Relaxed structures from a DFT study of antisite disorder in RhSi (Pnma); long-range order parameter 0.76, where 1 is ordered and 0 random

They can include metastable forms, forms that only their symmetry keeps from distorting, and reference structures, such as a clean host or a free molecule. Many lattices were held, and may come from another functional. Learned potentials proposed many of the starting structures, and made any amorphous part.

A periodic cell (100 Rh and 100 Si atoms), relaxed in PBEsol with the lattice free:
200
Lattice="-5.5045 13.3255 0.0176 -10.945 -6.6436 -6.1669 -5.4777 -3.3025 12.323" pbc="T T T"
Si -14.486 2.536 -5.854
Rh -10.942 -2.824 -5.077
Rh -13.548 -2.017 -4.332
Rh -13.508 1.041 -4.206
Rh -13.678 4.137 -4.201
Rh -16.06 6.059 -4.216
Rh -13.551 7.604 -4.217
Si -11.781 -0.566 -3.485
Si -11.814 2.871 -3.401
Si -11.906 9.113 -3.386
Rh -12.018 -5.309 -3.326
Si -7.254 -0.784 -3.288
Rh -10.657 5.374 -3.152
Si -9.734 -5.659 -2.692
Si -9.692 7.671 -2.682
Rh -11.765 -2.706 -2.596
Si -15.406 4.318 -2.554
Si -15.366 0.868 -2.468
Si -9.509 -2.336 -2.256
Si -10.082 1.143 -2.287
Rh -13.584 -0.684 -1.751
Rh -13.721 2.604 -1.755
Rh -8.197 2.645 -1.831
Rh -8.218 5.682 -1.776
Rh -13.683 -4.259 -1.708
Rh -8.105 -4.162 -1.714
Rh -8.317 9.693 -1.65
Rh -13.313 6.041 -1.601
Rh -5.689 -0.757 -1.381
Rh -10.936 3.069 -1.244
Rh -5.256 6.041 -1.188
Rh -16.299 6.056 -1.237
Rh -10.841 -0.711 -1.108
Rh -5.434 2.532 -1.102
Rh -10.992 9.684 -1.137
Rh -10.829 -4.424 -1.025
Rh -16.453 2.647 -1.049
Si -10.935 5.572 -0.921
Si -18.049 4.434 -0.63
Si -3.707 0.67 -0.532
Si -7.239 0.92 -0.48
Si -12.733 0.992 -0.362
Rh -9.661 7.527 -0.351
Si -12.656 -2.471 -0.335
Si -7.253 -2.307 -0.323
Si -3.807 -1.952 -0.272
Si -7.048 4.269 -0.313
Si -7.246 7.435 -0.3
Si -12.535 -5.817 -0.237
Si -12.843 4.169 -0.236
Si -12.294 7.717 -0.172
Si -6.939 10.822 0.044
Si -9.103 2.662 0.35
Si -14.681 -4.183 0.443
Si -14.526 6.135 0.403
Si -8.975 -4.145 0.541
Si -14.519 -0.829 0.547
Si -14.793 2.593 0.534
Si -1.005 1.409 0.573
Si -3.717 6.075 0.582
Si -9.632 -0.733 0.867
Si -9.124 5.68 0.917
Rh -10.883 1.309 0.957
Rh -10.821 -2.8 1.194
Rh -16.289 -2.461 1.211
Rh -2.568 -0.431 1.169
Rh -5.432 0.677 1.156
Rh -3.167 2.239 1.17
Rh -16.39 0.688 1.281
Rh -10.946 4.166 1.328
Rh -5.308 4.349 1.298
Rh -16.328 4.576 1.276
Si -9.798 9.081 1.338
Rh -10.726 -5.749 1.43
Rh -5.411 -2.216 1.406
Rh -5.449 7.411 1.405
Rh -5.307 10.137 1.502
Rh -8.159 0.906 1.761
Si -18.808 4.722 1.814
Rh -13.585 -5.757 1.901
Rh -13.576 -2.691 1.904
Rh -8.15 -2.29 1.877
Rh -13.725 1.029 1.855
Rh -8.064 3.958 1.996
Rh -13.429 7.581 2.008
Si -13.59 4.214 2.137
Rh -8.237 7.537 2.121
Rh -8.109 10.475 2.196
Si -17.052 2.636 2.439
Rh -11.664 -0.708 2.625
Si -6.269 2.459 2.588
Si -11.767 6.001 2.644
Si -17.358 -0.958 2.709
Si -11.871 -4.221 2.824
Si -6.501 -0.661 2.799
Si -11.91 2.316 2.772
Si -6.426 5.774 2.805
Si -11.842 9.28 2.774
Rh -19.293 2.742 2.869
Si -17.215 6.156 2.993
Si -6.513 8.888 3.016
Si -4.17 0.986 3.129
Si -9.953 0.732 3.377
Si -15.488 -5.799 3.544
Si -15.33 -2.532 3.518
Si -9.974 -2.283 3.504
Si -15.595 0.966 3.594
Si -9.922 4.075 3.599
Si -4.29 4.142 3.554
Si -4.292 -2.307 3.699
Si -15.564 4.519 3.685
Si -9.672 -5.72 3.755
Si -9.939 7.691 3.764
Rh -2.645 -0.49 4.219
Rh -13.773 2.709 4.232
Rh -13.616 5.717 4.242
Rh -13.633 -7.161 4.281
Rh -8.148 -3.861 4.266
Si -12.608 -2.248 4.299
Rh -13.709 -0.268 4.343
Rh -8.172 2.349 4.309
Rh -13.784 -4.259 4.39
Rh -8.232 -0.666 4.405
Rh -8.195 5.746 4.376
Rh -8.207 9.145 4.663
Rh -16.36 -7.672 4.791
Rh -16.372 -0.947 4.824
Rh -10.935 2.321 4.906
Rh -5.423 2.375 4.889
Rh -16.551 2.788 4.896
Rh -10.929 5.856 4.899
Rh -16.626 -4.103 5.003
Rh -5.44 -0.649 4.975
Rh -5.392 5.732 5.003
Rh -10.97 -3.994 5.097
Rh -18.64 1.095 5.229
Rh -10.917 9.484 5.241
Rh -10.949 -0.803 5.293
Rh -19.332 3.761 5.353
Si -17.31 5.147 5.518
Si -12.63 7.585 5.566
Si -12.573 4.123 5.706
Si -7.099 4.059 5.683
Si -7.11 -2.222 5.785
Si -7.153 7.336 5.827
Si -12.702 -5.645 5.89
Si -7.125 0.899 5.852
Si -12.642 1.01 5.928
Si -17.934 -2.305 5.977
Si -20.605 1.857 6.139
Si -8.977 -3.982 6.396
Si -14.636 -7.609 6.526
Si -3.646 -0.662 6.467
Si -14.59 -0.616 6.459
Si -14.882 2.416 6.546
Si -9.103 2.475 6.487
Si -9.264 5.653 6.545
Si -14.889 -4.352 6.689
Si -14.353 5.758 6.661
Si -9.068 -0.624 6.766
Si -9.084 8.904 6.822
Rh -16.53 0.623 6.965
Si -17.918 2.558 7.037
Rh -10.852 -6.362 7.07
Si -11.598 -2.05 7.177
Rh -10.828 3.912 7.222
Rh -10.968 7.493 7.296
Rh -16.091 -2.286 7.541
Rh -5.401 0.765 7.457
Rh -10.847 1.009 7.524
Rh -16.254 4.238 7.484
Si -6.062 -3.589 7.649
Rh -13.557 3.854 7.946
Rh -13.684 7.76 7.88
Rh -8.133 -2.416 8.014
Rh -8.106 4.054 8.004
Rh -13.682 -5.997 8.084
Rh -10.544 -3.927 8.097
Rh -13.716 0.977 8.06
Rh -8.194 6.998 8.065
Rh -8.114 1.129 8.21
Si -13.767 -1.98 8.353
Si -6.541 -0.806 8.803
Si -6.253 2.536 8.774
Rh -11.994 5.754 8.841
Si -11.855 -0.446 9.035
Si -11.869 2.562 9.01
Si -9.997 -5.795 9.401
Si -10.143 4.538 9.394
Si -10.039 -2.231 9.532
Si -4.846 -2.905 9.649
Si -12.264 8.005 9.756
Si -9.818 0.913 9.882
Rh -10.022 7.576 9.978
Si -8.202 2.884 10.312
Rh -8.222 -0.863 10.498
Rh -8.268 5.37 10.455
Rh -11.065 5.602 11.343
Rh -11.574 9.556 11.476
Si -7.259 0.705 11.946

A periodic cell (100 Rh and 100 Si atoms), relaxed in PBEsol with the lattice free:
200
Lattice="11.2339 0.0309 6.3134 5.5236 -0.0385 -12.4642 0.0124 15.8784 0.0534" pbc="T T T"
Rh 5.382 7.001 -11.259
Rh 5.621 1.102 -11.163
Rh 5.556 4.102 -11.213
Rh 5.676 10.243 -11.111
Rh 5.523 13.213 -10.797
Rh 8.463 4.052 -10.637
Rh 8.439 1.121 -10.517
Rh 8.409 10.123 -10.471
Rh 8.457 13.175 -10.434
Rh 8.77 7.069 -9.913
Si 4.775 15.26 -9.779
Si 4.498 2.559 -9.705
Si 4.322 5.564 -9.69
Si 4.657 8.597 -9.72
Si 10.1 2.457 -9.507
Si 4.564 11.493 -9.497
Si 10.235 11.64 -9.502
Si 6.478 6.832 -9.115
Si 6.517 4.018 -9.047
Si 6.706 0.852 -8.899
Si 6.606 10.417 -8.815
Si 6.785 13.692 -8.794
Rh 11.963 10.019 -8.476
Si 8.72 5.164 -8.396
Si 8.001 8.631 -8.264
Rh 8.308 2.594 -8.057
Rh 8.713 15.125 -8.085
Rh 8.346 11.933 -8.004
Rh 5.524 2.494 -7.518
Rh 10.081 8.2 -7.488
Rh 5.439 5.512 -7.434
Rh 5.743 8.516 -7.428
Rh 5.588 12.079 -7.383
Rh 11.151 2.485 -7.299
Rh 11.075 5.347 -7.331
Rh 11.065 12.137 -7.268
Si 5.301 14.984 -7.297
Si 11.251 14.881 -7.192
Si 14.992 7.119 -6.776
Si 3.574 0.915 -6.714
Si 15.168 0.844 -6.555
Si 9.509 0.91 -6.638
Si 3.718 4.023 -6.601
Si 3.752 7.138 -6.594
Si 3.936 10.285 -6.638
Si 9.23 10.298 -6.633
Si 14.99 4.032 -6.465
Si 12.576 8.258 -6.496
Si 3.691 13.324 -6.455
Si 9.334 13.472 -6.477
Si 9.446 3.841 -6.401
Si 9.264 6.492 -6.249
Si 14.965 10.505 -6.09
Rh 14.396 13.271 -5.964
Si 7.524 15.23 -5.925
Si 7.284 2.275 -5.829
Si 7.165 5.352 -5.8
Si 12.94 5.561 -5.849
Si 12.929 2.464 -5.715
Si 12.7 11.545 -5.675
Si 7.373 12.023 -5.74
Si 13.271 15.201 -5.625
Rh 5.533 0.6 -5.468
Rh 11.119 9.772 -5.475
Si 7.092 8.601 -5.426
Rh 11.358 0.607 -5.069
Rh 5.61 10.552 -4.981
Rh 5.587 13.674 -5.013
Rh 5.486 3.734 -4.886
Rh 5.493 6.891 -4.905
Rh 11.42 13.578 -4.928
Rh 11.201 4.047 -4.805
Rh 11.096 7.082 -4.836
Rh 8.566 0.797 -4.421
Rh 2.747 0.958 -4.449
Rh 13.843 7.2 -4.351
Rh 8.33 10.312 -4.375
Rh 8.38 3.858 -4.305
Rh 13.933 4.067 -4.251
Rh 2.805 7.345 -4.325
Si 13.491 9.539 -4.274
Rh 2.868 10.289 -4.254
Rh 2.778 13.457 -4.315
Rh 8.431 13.685 -4.335
Rh 14.099 0.986 -4.24
Si 3.085 3.555 -4.218
Rh 8.233 6.815 -4.167
Si 4.688 8.798 -3.707
Si 14.379 13.416 -3.697
Si 4.438 15.221 -3.567
Si 10.271 2.272 -3.526
Si 9.932 11.912 -3.543
Si 4.734 1.925 -3.358
Si 10.114 5.52 -3.357
Si 10.163 8.909 -3.417
Si 4.55 12.053 -3.438
Si 10.304 15.082 -3.419
Si 4.789 5.33 -3.274
Rh 12.042 11.107 -3.336
Rh 6.406 0.376 -2.862
Si 12.37 0.729 -2.69
Si 6.697 3.556 -2.674
Si 6.604 10.493 -2.663
Si 6.325 7.145 -2.62
Si 12.135 7.286 -2.586
Si 12.194 13.468 -2.588
Si 6.607 13.848 -2.576
Si 12.108 4.002 -2.544
Rh 2.62 5.185 -2.515
Rh 8.097 8.62 -2.093
Si 2.828 8.761 -2.091
Rh 8.445 2.084 -1.965
Rh 2.788 15.168 -1.967
Rh 2.706 2.407 -1.94
Rh 14.137 8.805 -1.853
Rh 8.259 12.199 -1.939
Rh 8.587 15.075 -1.875
Rh 13.92 2.576 -1.782
Rh 2.716 12.091 -1.808
Rh 14.146 14.953 -1.799
Rh 13.807 5.657 -1.703
Si 8.4 6.175 -1.689
Rh 14.043 11.905 -1.736
Rh 5.243 8.88 -1.344
Rh 11.442 9.185 -1.332
Rh 5.502 12.123 -1.25
Rh 11.169 2.137 -1.236
Rh 5.442 2.349 -1.1
Rh 6.121 5.265 -1.086
Rh 10.947 5.674 -1.105
Rh 11.312 15.078 -1.146
Rh 11.136 12.101 -1.021
Si 9.523 3.843 -0.839
Rh 5.406 15.072 -0.67
Si 3.601 4.228 -0.602
Si 4.249 6.826 -0.454
Si 9.661 7.873 -0.394
Si 3.631 0.78 -0.337
Rh 9.264 10.312 -0.338
Si 3.79 10.52 -0.305
Si 9.366 0.716 -0.239
Si 3.658 13.634 -0.229
Si 9.437 13.584 -0.245
Rh 2.148 6.176 0.084
Si 7.398 9.049 0.24
Si 7.424 11.807 0.309
Si 12.816 2.489 0.434
Si 1.792 2.599 0.36
Rh 7.661 3.358 0.442
Si 13.081 8.908 0.393
Si 1.788 11.883 0.471
Si 12.929 11.903 0.527
Rh 1.713 15.059 0.465
Si 13.017 15.122 0.542
Si 12.776 5.564 0.606
Rh 7.567 15.17 0.592
Si 1.795 8.412 0.805
Si 5.29 3.605 0.906
Rh 5.855 7.428 1.066
Rh 5.638 10.387 1.126
Si 7.371 5.607 1.171
Rh 11.357 7.43 1.201
Rh 11.216 0.675 1.292
Rh 10.904 3.788 1.264
Rh 5.673 1.103 1.381
Rh 11.301 10.406 1.413
Rh 5.699 13.209 1.444
Rh 11.229 13.549 1.423
Rh 8.658 7.492 1.765
Rh 8.481 1.185 2
Rh 8.482 13.203 1.995
Rh 8.522 10.32 2.195
Si 4.461 15.116 2.224
Si 8.803 3.663 2.469
Si 10.167 5.761 2.632
Si 9.817 15.108 2.62
Si 4.949 8.838 2.723
Rh 6.489 3.943 2.894
Si 5.353 5.972 2.856
Si 10.397 8.816 2.908
Si 10.221 11.916 2.957
Si 10.49 1.941 3.078
Si 11.987 3.889 3.406
Si 6.652 1.068 3.549
Si 12.274 7.047 3.496
Si 12.309 10.492 3.636
Si 6.761 13.374 3.565
Si 12.2 13.672 3.628
Rh 6.894 7.456 3.797
Rh 8.41 5.313 4.313
Rh 11.348 15.851 4.32
Rh 8.174 15.311 4.417
Rh 8.431 2.421 4.538
Rh 8.348 11.825 4.472
Rh 8.866 9.146 4.608
Rh 11.168 5.555 4.902
Rh 11.7 8.682 5.064
Rh 11.187 2.61 5.196
Rh 11.173 11.849 5.205
Si 10.977 14.162 5.802

A periodic cell (100 Rh and 100 Si atoms), relaxed in PBEsol with the lattice free:
200
Lattice="5.6549 -9.6881 -6.2366 -11.0108 -9.5941 0.121 -5.5233 6.5827 -12.5436" pbc="T T T"
Si -9.098 -10.304 -18.181
Si -10.485 -12.863 -17.367
Rh -5.367 -8.807 -17.362
Si -2.79 -5.516 -17.279
Rh -5.282 -5.435 -17.319
Rh -2.749 -2.004 -17.115
Rh -8.136 -8.632 -16.847
Si -12.056 -10.116 -16.088
Si -6.378 -7.126 -16.114
Si -6.573 -3.83 -16.063
Si -6.424 -10.451 -16.03
Rh -0.851 -5.228 -15.991
Si -1.939 -7.436 -15.693
Si -0.994 -2.877 -15.695
Si -9.89 -8.878 -15.358
Si -4.56 -2.265 -15.402
Si -4.284 -9.104 -15.31
Si -4.559 0.874 -15.23
Si -9.91 -5.498 -15.071
Si -4.256 -5.545 -15.009
Si -9.522 -12.159 -14.883
Rh -2.853 -3.67 -14.458
Rh -2.764 -0.716 -14.467
Rh -8.177 -10.299 -14.441
Rh -8.304 -3.688 -14.404
Rh -8.253 -0.738 -14.417
Rh -13.737 -7.23 -14.319
Rh -7.929 -7.227 -14.289
Rh -8.32 -14.01 -14.209
Rh -10.974 -10.504 -13.893
Rh -0.667 -6.852 -13.884
Rh -10.775 -7.462 -13.807
Rh -5.574 -3.816 -13.776
Rh -11.022 -3.696 -13.753
Rh -5.517 -0.807 -13.823
Rh -5.416 -10.561 -13.724
Rh -3.397 -7.597 -13.733
Rh -0.108 -3.845 -13.675
Rh -5.6 2.6 -13.707
Si -5.622 -6.946 -13.362
Si -12.199 -5.722 -13.22
Si -7.163 -12.063 -12.952
Si -1.154 -8.929 -12.98
Si -12.89 -2.277 -12.969
Si -7.14 -8.952 -12.852
Si -12.617 -8.832 -12.866
Si -7.387 -5.3 -12.922
Si -1.981 -5.276 -12.911
Si -7.184 0.764 -12.888
Rh 1.844 -6.591 -12.771
Si -1.738 -2.229 -12.833
Si -7.354 -2.152 -12.747
Si -9.188 -10.412 -12.167
Si -3.799 -0.626 -12.196
Si -3.646 2.335 -12.243
Si -9.241 -13.519 -12.064
Si -8.929 -7.301 -12.062
Si -9.373 -3.77 -12.055
Si -4.006 -3.674 -12.073
Si -3.677 -10.555 -12.035
Si -9.205 2.155 -12.029
Si -14.014 -4.527 -11.718
Si -5.367 3.849 -11.627
Rh -5.245 -8.721 -11.515
Rh -10.718 -5.945 -11.492
Rh -1.372 -7.281 -11.367
Rh -10.833 -8.87 -11.279
Rh -5.495 -5.631 -11.262
Rh -5.41 0.94 -11.346
Rh -11.16 -2.354 -11.23
Rh 0.063 -2.12 -11.176
Rh -5.534 -2.037 -11.162
Rh -5.364 -12.033 -11.136
Rh 0.001 -5.006 -11.126
Si -3.592 -7.28 -10.885
Rh -8.112 -12.013 -10.729
Rh -8.173 -5.372 -10.699
Rh -2.759 -5.045 -10.722
Rh -13.954 -2.385 -10.658
Rh -8.142 0.407 -10.701
Rh -2.596 0.812 -10.735
Rh -2.643 -12.279 -10.589
Rh 0.308 -9.365 -10.628
Rh -8.032 -8.961 -10.618
Si 0.999 -7.157 -10.631
Si -12.785 -6.55 -10.635
Rh -8.243 -2.36 -10.553
Rh -2.741 -2.142 -10.649
Rh -8.17 -14.994 -10.366
Rh -12.315 -4.424 -9.913
Si -6.586 -7.235 -9.754
Si -6.505 -3.862 -9.817
Si -1.138 -10.813 -9.732
Si -6.442 -13.523 -9.615
Si -5.858 -10.105 -9.65
Si -1.046 -3.606 -9.581
Si -0.998 -0.583 -9.619
Si -6.216 -0.388 -9.445
Si -1.768 -8.413 -9.308
Si -10.146 -5.134 -9.278
Si -10.742 -7.765 -9.249
Si -4.482 -5.526 -9.075
Si -10.133 -2.412 -9.072
Si -4.366 -15.12 -9.03
Si -9.76 -11.775 -9.034
Si -4.542 -2.328 -8.992
Si -4.335 -12.054 -8.885
Rh -4.154 -8.455 -8.933
Rh -1.163 -6.098 -8.857
Si 1.048 -5.375 -8.863
Si -4.375 3.522 -8.917
Rh -4.45 1.193 -8.716
Si 3.071 -6.946 -8.537
Rh -8.762 -6.824 -8.367
Rh -7.683 -10.658 -8.326
Rh 2.18 -10.236 -8.35
Rh -12.778 -6.916 -8.322
Rh 0.875 -7.778 -8.229
Rh -8.323 -3.951 -8.117
Rh -2.859 -3.912 -8.072
Rh -2.65 -13.651 -7.978
Rh -8.282 -13.413 -8.009
Rh -2.783 -1.042 -8.025
Rh -8.251 -0.784 -7.96
Rh -2.448 -10.652 -7.891
Si -9.002 -8.999 -7.59
Rh -5.557 -3.969 -7.488
Rh -5.461 -13.639 -7.382
Si -0.199 -9.835 -7.415
Rh -6.481 -8.039 -7.423
Rh -11.124 -3.885 -7.441
Si -5.292 -16.445 -7.259
Rh -5.204 -10.621 -7.272
Rh -11.463 -9.149 -7.319
Rh -0.137 -4.015 -7.345
Rh -5.468 -1.019 -7.198
Rh -1.814 -8.054 -6.986
Rh -4.049 -6.365 -6.998
Si -2.765 1.048 -7.029
Rh -9.845 -11.293 -6.807
Si -7.087 -5.678 -6.824
Si -7.324 -15.06 -6.551
Si 3.942 -9.253 -6.58
Si -10.55 -7.004 -6.635
Si -1.738 -5.7 -6.576
Si -1.604 -15.298 -6.475
Si -4.022 -8.744 -6.509
Si -7.24 -2.453 -6.545
Si -1.7 -2.403 -6.536
Si -1.479 -12.191 -6.417
Si -7.133 -11.931 -6.388
Si -12.698 -5.532 -6.368
Si 1.573 -7.157 -6.037
Si -9.287 -4.034 -5.955
Si 1.741 -10.322 -5.943
Si -3.647 -13.57 -5.752
Si -3.815 -4.134 -5.835
Si 1.686 -3.973 -5.845
Si -3.638 -0.886 -5.603
Rh -8.072 -9.817 -5.536
Si -7.775 -7.56 -5.408
Si -10.464 -9.752 -5.132
Rh 0.015 -8.886 -5.075
Rh -5.405 -15.303 -5.048
Rh -10.942 -5.323 -4.951
Rh 0.015 -5.612 -4.948
Rh -5.384 -12.204 -4.777
Rh -5.691 -8.736 -4.76
Rh -5.52 -5.573 -4.836
Rh -5.483 -2.568 -4.8
Rh -0.087 -2.479 -4.777
Rh -2.643 1.201 -4.7
Rh 2.771 -5.64 -4.463
Rh -2.755 -8.894 -4.435
Rh -2.731 -5.69 -4.351
Rh -8.204 -5.512 -4.331
Rh -8.194 -12.203 -4.169
Rh -2.571 -12.126 -4.184
Rh -9.878 -7.746 -4.193
Rh -2.789 -2.687 -4.211
Si -1.514 -0.748 -3.768
Si -1.091 -7.314 -3.574
Si -6.523 -10.523 -3.451
Si -6.43 -13.747 -3.425
Si -1.056 -4.17 -3.38
Si -6.54 -7.119 -3.259
Si -6.526 -4.089 -3.322
Si -4.475 -8.768 -2.757
Si -4.476 -5.787 -2.65
Si 1.016 -2.51 -2.677
Si -4.488 -2.626 -2.526
Rh -0.967 1.096 -2.406
Si -9.57 -9.054 -2.275
Rh -8.45 -6.992 -1.752
Rh -2.804 -4.307 -1.778
Rh -8.214 -10.838 -1.604
Rh -5.592 -7.282 -1.141
Rh -5.523 -4.184 -1.061
Si -2.063 -2.227 -0.917
Rh 0.073 -1.09 -0.896
